Relaxed structures: Immm K2PtS2(011) on Fd-3m Si(110)

6 cells of K2PtS2(011) on 6 of Si(110), with [100] along [001]; the film is strained by +0.3% and −1.4% in the plane and +0.6% along its normal. The learned potential PET-MAD placed the film on the substrate, for up to three pairs of terminations. DFT then relaxed up to 6 Å on each side of the interface, with the rest of the substrate held and the rest of the film rigid, and the same atoms of each slab alone.

The interface (12 H, 48 K, 24 Pt, 48 S and 144 Si atoms), relaxed in r2SCAN+rVV10:
276
Lattice="0 10.862 0 -11.5209 0 0 0 0 60.48" pbc="T T F"
H -11.513 2.223 7.482
H -7.673 2.223 7.482
H -3.832 2.223 7.482
H -9.589 4.58 7.482
H -5.749 4.58 7.482
H -1.909 4.58 7.482
H -11.513 7.654 7.482
H -7.673 7.654 7.482
H -3.832 7.654 7.482
H -9.589 10.011 7.482
H -5.749 10.011 7.482
H -1.909 10.011 7.482
Si -9.593 0.02 8.698
Si -5.753 0.02 8.698
Si -1.913 0.02 8.698
Si -11.513 1.355 8.699
Si -7.672 1.355 8.699
Si -3.832 1.355 8.699
Si -9.593 5.451 8.698
Si -5.753 5.451 8.698
Si -1.913 5.451 8.698
Si -11.513 6.786 8.699
Si -7.672 6.786 8.699
Si -3.832 6.786 8.699
Si -11.515 2.723 10.599
Si -7.675 2.723 10.599
Si -3.834 2.723 10.599
Si -9.594 4.077 10.597
Si -5.754 4.077 10.597
Si -1.914 4.077 10.597
Si -11.515 8.154 10.599
Si -7.675 8.154 10.599
Si -3.834 8.154 10.599
Si -9.594 9.508 10.597
Si -5.754 9.508 10.597
Si -1.914 9.508 10.597
Si -9.599 0.004 12.512
Si -5.758 0.004 12.512
Si -1.918 0.004 12.512
Si -11.517 1.359 12.511
Si -7.677 1.359 12.511
Si -3.836 1.359 12.511
Si -9.599 5.435 12.512
Si -5.758 5.435 12.512
Si -1.918 5.435 12.512
Si -11.517 6.79 12.511
Si -7.677 6.79 12.511
Si -3.836 6.79 12.511
Si -7.681 2.716 14.426
Si -3.84 2.716 14.426
Si 0 2.716 14.426
Si -9.601 4.073 14.426
Si -5.76 4.073 14.426
Si -1.92 4.073 14.426
Si -7.681 8.146 14.426
Si -3.84 8.146 14.426
Si 0 8.146 14.426
Si -9.601 9.504 14.426
Si -5.76 9.504 14.426
Si -1.92 9.504 14.426
Si -9.601 0 16.346
Si -5.76 0 16.346
Si -1.92 0 16.346
Si -7.681 1.358 16.346
Si -3.84 1.358 16.346
Si 0 1.358 16.346
Si -9.601 5.431 16.346
Si -5.76 5.431 16.346
Si -1.92 5.431 16.346
Si -7.681 6.789 16.346
Si -3.84 6.789 16.346
Si 0 6.789 16.346
Si -7.681 2.716 18.266
Si -3.84 2.716 18.266
Si 0 2.716 18.266
Si -9.601 4.073 18.266
Si -5.76 4.073 18.266
Si -1.92 4.073 18.266
Si -7.681 8.146 18.266
Si -3.84 8.146 18.266
Si 0 8.146 18.266
Si -9.601 9.504 18.266
Si -5.76 9.504 18.266
Si -1.92 9.504 18.266
Si -9.601 0 20.186
Si -5.76 0 20.186
Si -1.92 0 20.186
Si -7.681 1.358 20.186
Si -3.84 1.358 20.186
Si 0 1.358 20.186
Si -9.601 5.431 20.186
Si -5.76 5.431 20.186
Si -1.92 5.431 20.186
Si -7.681 6.789 20.186
Si -3.84 6.789 20.186
Si 0 6.789 20.186
Si -7.681 2.716 22.106
Si -3.84 2.716 22.106
Si 0 2.716 22.106
Si -9.601 4.073 22.106
Si -5.76 4.073 22.106
Si -1.92 4.073 22.106
Si -7.681 8.146 22.106
Si -3.84 8.146 22.106
Si 0 8.146 22.106
Si -9.601 9.504 22.106
Si -5.76 9.504 22.106
Si -1.92 9.504 22.106
Si -9.601 0 24.026
Si -5.76 0 24.026
Si -1.92 0 24.026
Si -7.681 1.358 24.026
Si -3.84 1.358 24.026
Si 0 1.358 24.026
Si -9.601 5.431 24.026
Si -5.76 5.431 24.026
Si -1.92 5.431 24.026
Si -7.681 6.789 24.026
Si -3.84 6.789 24.026
Si 0 6.789 24.026
Si -7.677 2.741 25.928
Si -1.916 4.046 25.928
Si -3.852 8.159 25.947
Si -9.61 9.488 25.946
Si -11.511 2.698 25.974
Si -3.842 2.705 25.964
Si -9.603 4.08 25.963
Si -5.75 4.087 25.973
Si -7.684 8.134 25.966
Si -0.013 8.129 25.964
Si -5.774 9.518 25.962
Si -1.924 9.511 25.963
Si -7.699 1.369 27.838
Si -1.94 5.413 27.842
Si -9.601 0.02 27.857
Si -5.766 0.064 27.874
Si -0.013 1.339 27.93
Si -3.825 1.407 27.926
Si -9.586 5.373 27.928
Si -5.771 5.442 27.93
Si -0.005 6.717 27.876
Si -7.7 6.808 27.911
Si -3.841 6.765 27.858
Si -1.94 10.833 27.909
Si -7.812 3.072 29.391
Si -2.053 3.705 29.39
Si -3.723 8.486 29.39
Si -9.481 9.155 29.381
Si -0.084 8.381 29.486
Si -5.848 9.261 29.481
Si -5.686 3.837 29.649
Si -11.449 2.933 29.66
Si -7.648 7.883 30.026
Si -1.886 9.757 30.022
Si -3.866 2.424 30.079
Si -9.628 4.347 30.077
K -2.787 0.615 32.741
K -8.497 2.437 32.746
K -8.534 6.081 32.741
K -2.734 4.242 32.768
K -2.755 7.872 32.763
K -8.518 9.666 32.785
S -0.195 2.411 33.139
S -5.957 4.266 33.147
S -6.001 0.597 33.207
S -0.237 6.077 33.207
S -5.945 7.875 33.223
S -0.193 9.658 33.224
Pt -10.834 0.619 34.419
Pt -5.093 2.436 34.387
Pt -10.851 4.237 34.383
Pt -5.073 6.054 34.426
Pt -10.857 7.861 34.474
Pt -5.094 9.674 34.472
S -9.927 2.446 35.638
S -4.17 4.224 35.646
S -4.201 0.657 35.678
S -9.96 6.015 35.677
S -4.184 7.852 35.696
S -9.951 9.686 35.697
K -7.347 0.625 36.185
K -1.565 2.429 36.171
K -7.328 4.24 36.169
K -1.587 6.046 36.185
K -7.356 7.854 36.18
K -1.599 9.679 36.179
K -10.169 0.62 38.34
K -4.408 2.43 38.34
K -10.169 4.241 38.34
K -4.408 6.051 38.34
K -10.169 7.861 38.34
K -4.408 9.672 38.34
S -1.813 0.62 38.851
S -7.573 2.43 38.851
S -1.813 4.24 38.851
S -7.573 6.051 38.851
S -1.813 7.861 38.851
S -7.573 9.671 38.851
Pt -6.66 0.617 40.081
Pt -0.899 2.427 40.081
Pt -6.66 4.238 40.081
Pt -0.899 6.048 40.081
Pt -6.66 7.858 40.081
Pt -0.899 9.669 40.081
S -11.512 0.618 41.311
S -5.752 2.428 41.311
S -11.512 4.238 41.311
S -5.752 6.049 41.311
S -11.512 7.859 41.311
S -5.752 9.669 41.311
K -3.154 0.615 41.822
K -8.915 2.425 41.822
K -3.154 4.236 41.822
K -8.915 6.046 41.822
K -3.154 7.856 41.822
K -8.915 9.667 41.822
K -5.963 0.62 43.998
K -0.203 2.43 43.998
K -5.963 4.241 43.998
K -0.203 6.051 43.998
K -5.963 7.861 43.998
K -0.203 9.672 43.998
S -9.128 0.62 44.509
S -3.367 2.43 44.509
S -9.128 4.24 44.509
S -3.367 6.051 44.509
S -9.128 7.861 44.509
S -3.367 9.671 44.509
Pt -2.454 0.617 45.739
Pt -8.214 2.427 45.739
Pt -2.454 4.238 45.739
Pt -8.214 6.048 45.739
Pt -2.454 7.858 45.739
Pt -8.214 9.669 45.739
S -7.306 0.618 46.969
S -1.546 2.428 46.969
S -7.306 4.238 46.969
S -1.546 6.049 46.969
S -7.306 7.859 46.969
S -1.546 9.669 46.969
K -10.469 0.615 47.48
K -4.709 2.425 47.48
K -10.469 4.236 47.48
K -4.709 6.046 47.48
K -10.469 7.856 47.48
K -4.709 9.667 47.48
K -1.794 0.612 49.607
K -7.555 2.422 49.607
K -1.794 4.232 49.607
K -7.555 6.043 49.607
K -1.794 7.853 49.607
K -7.555 9.663 49.607
S -4.955 0.612 50.14
S -10.715 2.423 50.14
S -4.955 4.233 50.14
S -10.715 6.043 50.14
S -4.955 7.854 50.14
S -10.715 9.664 50.14
Pt -9.8 0.611 51.369
Pt -4.04 2.421 51.369
Pt -9.8 4.232 51.369
Pt -4.04 6.042 51.369
Pt -9.8 7.853 51.369
Pt -4.04 9.663 51.369
S -3.171 0.613 52.618
S -8.932 2.423 52.618
S -3.171 4.234 52.618
S -8.932 6.044 52.618
S -3.171 7.854 52.618
S -8.932 9.665 52.618
K -6.395 0.606 52.999
K -0.635 2.416 52.999
K -6.395 4.226 52.999
K -0.635 6.037 52.999
K -6.395 7.847 52.999
K -0.635 9.657 52.999

The strained slab of Immm K2PtS2(011) alone (48 K, 24 Pt and 48 S atoms), relaxed in r2SCAN+rVV10:
120
Lattice="0 10.862 0 -11.5209 0 0 0 0 33.6" pbc="T T F"
K -2.782 0.605 6.723
K -8.542 2.415 6.723
K -2.782 4.226 6.723
K -8.542 6.036 6.723
K -2.782 7.846 6.723
K -8.542 9.657 6.723
S -6.001 0.606 7.064
S -0.24 2.416 7.064
S -6.001 4.226 7.064
S -0.24 6.037 7.064
S -6.001 7.847 7.064
S -0.24 9.657 7.064
Pt -10.888 0.605 8.322
Pt -5.128 2.416 8.322
Pt -10.888 4.226 8.322
Pt -5.128 6.036 8.322
Pt -10.888 7.847 8.322
Pt -5.128 9.657 8.322
S -4.215 0.605 9.564
S -9.976 2.416 9.564
S -4.215 4.226 9.564
S -9.976 6.036 9.564
S -4.215 7.847 9.564
S -9.976 9.657 9.564
K -7.365 0.605 10.091
K -1.604 2.415 10.091
K -7.365 4.225 10.091
K -1.604 6.036 10.091
K -7.365 7.846 10.091
K -1.604 9.656 10.091
K -10.203 0.604 12.231
K -4.442 2.414 12.231
K -10.203 4.225 12.231
K -4.442 6.035 12.231
K -10.203 7.845 12.231
K -4.442 9.656 12.231
S -1.847 0.604 12.742
S -7.607 2.414 12.742
S -1.847 4.224 12.742
S -7.607 6.035 12.742
S -1.847 7.845 12.742
S -7.607 9.655 12.742
Pt -6.694 0.601 13.973
Pt -0.933 2.412 13.973
Pt -6.694 4.222 13.973
Pt -0.933 6.032 13.973
Pt -6.694 7.843 13.973
Pt -0.933 9.653 13.973
S -0.026 0.602 15.203
S -5.786 2.412 15.203
S -0.026 4.222 15.203
S -5.786 6.033 15.203
S -0.026 7.843 15.203
S -5.786 9.653 15.203
K -3.188 0.599 15.713
K -8.949 2.409 15.713
K -3.188 4.22 15.713
K -8.949 6.03 15.713
K -3.188 7.84 15.713
K -8.949 9.651 15.713
K -5.997 0.604 17.889
K -0.237 2.414 17.889
K -5.997 4.225 17.889
K -0.237 6.035 17.889
K -5.997 7.845 17.889
K -0.237 9.656 17.889
S -9.162 0.604 18.4
S -3.402 2.414 18.4
S -9.162 4.224 18.4
S -3.402 6.035 18.4
S -9.162 7.845 18.4
S -3.402 9.655 18.4
Pt -2.488 0.601 19.63
Pt -8.249 2.412 19.63
Pt -2.488 4.222 19.63
Pt -8.249 6.032 19.63
Pt -2.488 7.843 19.63
Pt -8.249 9.653 19.63
S -7.341 0.602 20.861
S -1.58 2.412 20.861
S -7.341 4.222 20.861
S -1.58 6.033 20.861
S -7.341 7.843 20.861
S -1.58 9.653 20.861
K -10.504 0.599 21.371
K -4.743 2.409 21.371
K -10.504 4.22 21.371
K -4.743 6.03 21.371
K -10.504 7.84 21.371
K -4.743 9.651 21.371
K -1.828 0.596 23.498
K -7.589 2.406 23.498
K -1.828 4.216 23.498
K -7.589 6.027 23.498
K -1.828 7.837 23.498
K -7.589 9.647 23.498
S -4.989 0.597 24.031
S -10.75 2.407 24.031
S -4.989 4.217 24.031
S -10.75 6.027 24.031
S -4.989 7.838 24.031
S -10.75 9.648 24.031
Pt -9.834 0.595 25.261
Pt -4.074 2.405 25.261
Pt -9.834 4.216 25.261
Pt -4.074 6.026 25.261
Pt -9.834 7.836 25.261
Pt -4.074 9.647 25.261
S -3.205 0.597 26.509
S -8.966 2.407 26.509
S -3.205 4.218 26.509
S -8.966 6.028 26.509
S -3.205 7.838 26.509
S -8.966 9.649 26.509
K -6.43 0.59 26.89
K -0.669 2.4 26.89
K -6.43 4.21 26.89
K -0.669 6.021 26.89
K -6.43 7.831 26.89
K -0.669 9.641 26.89
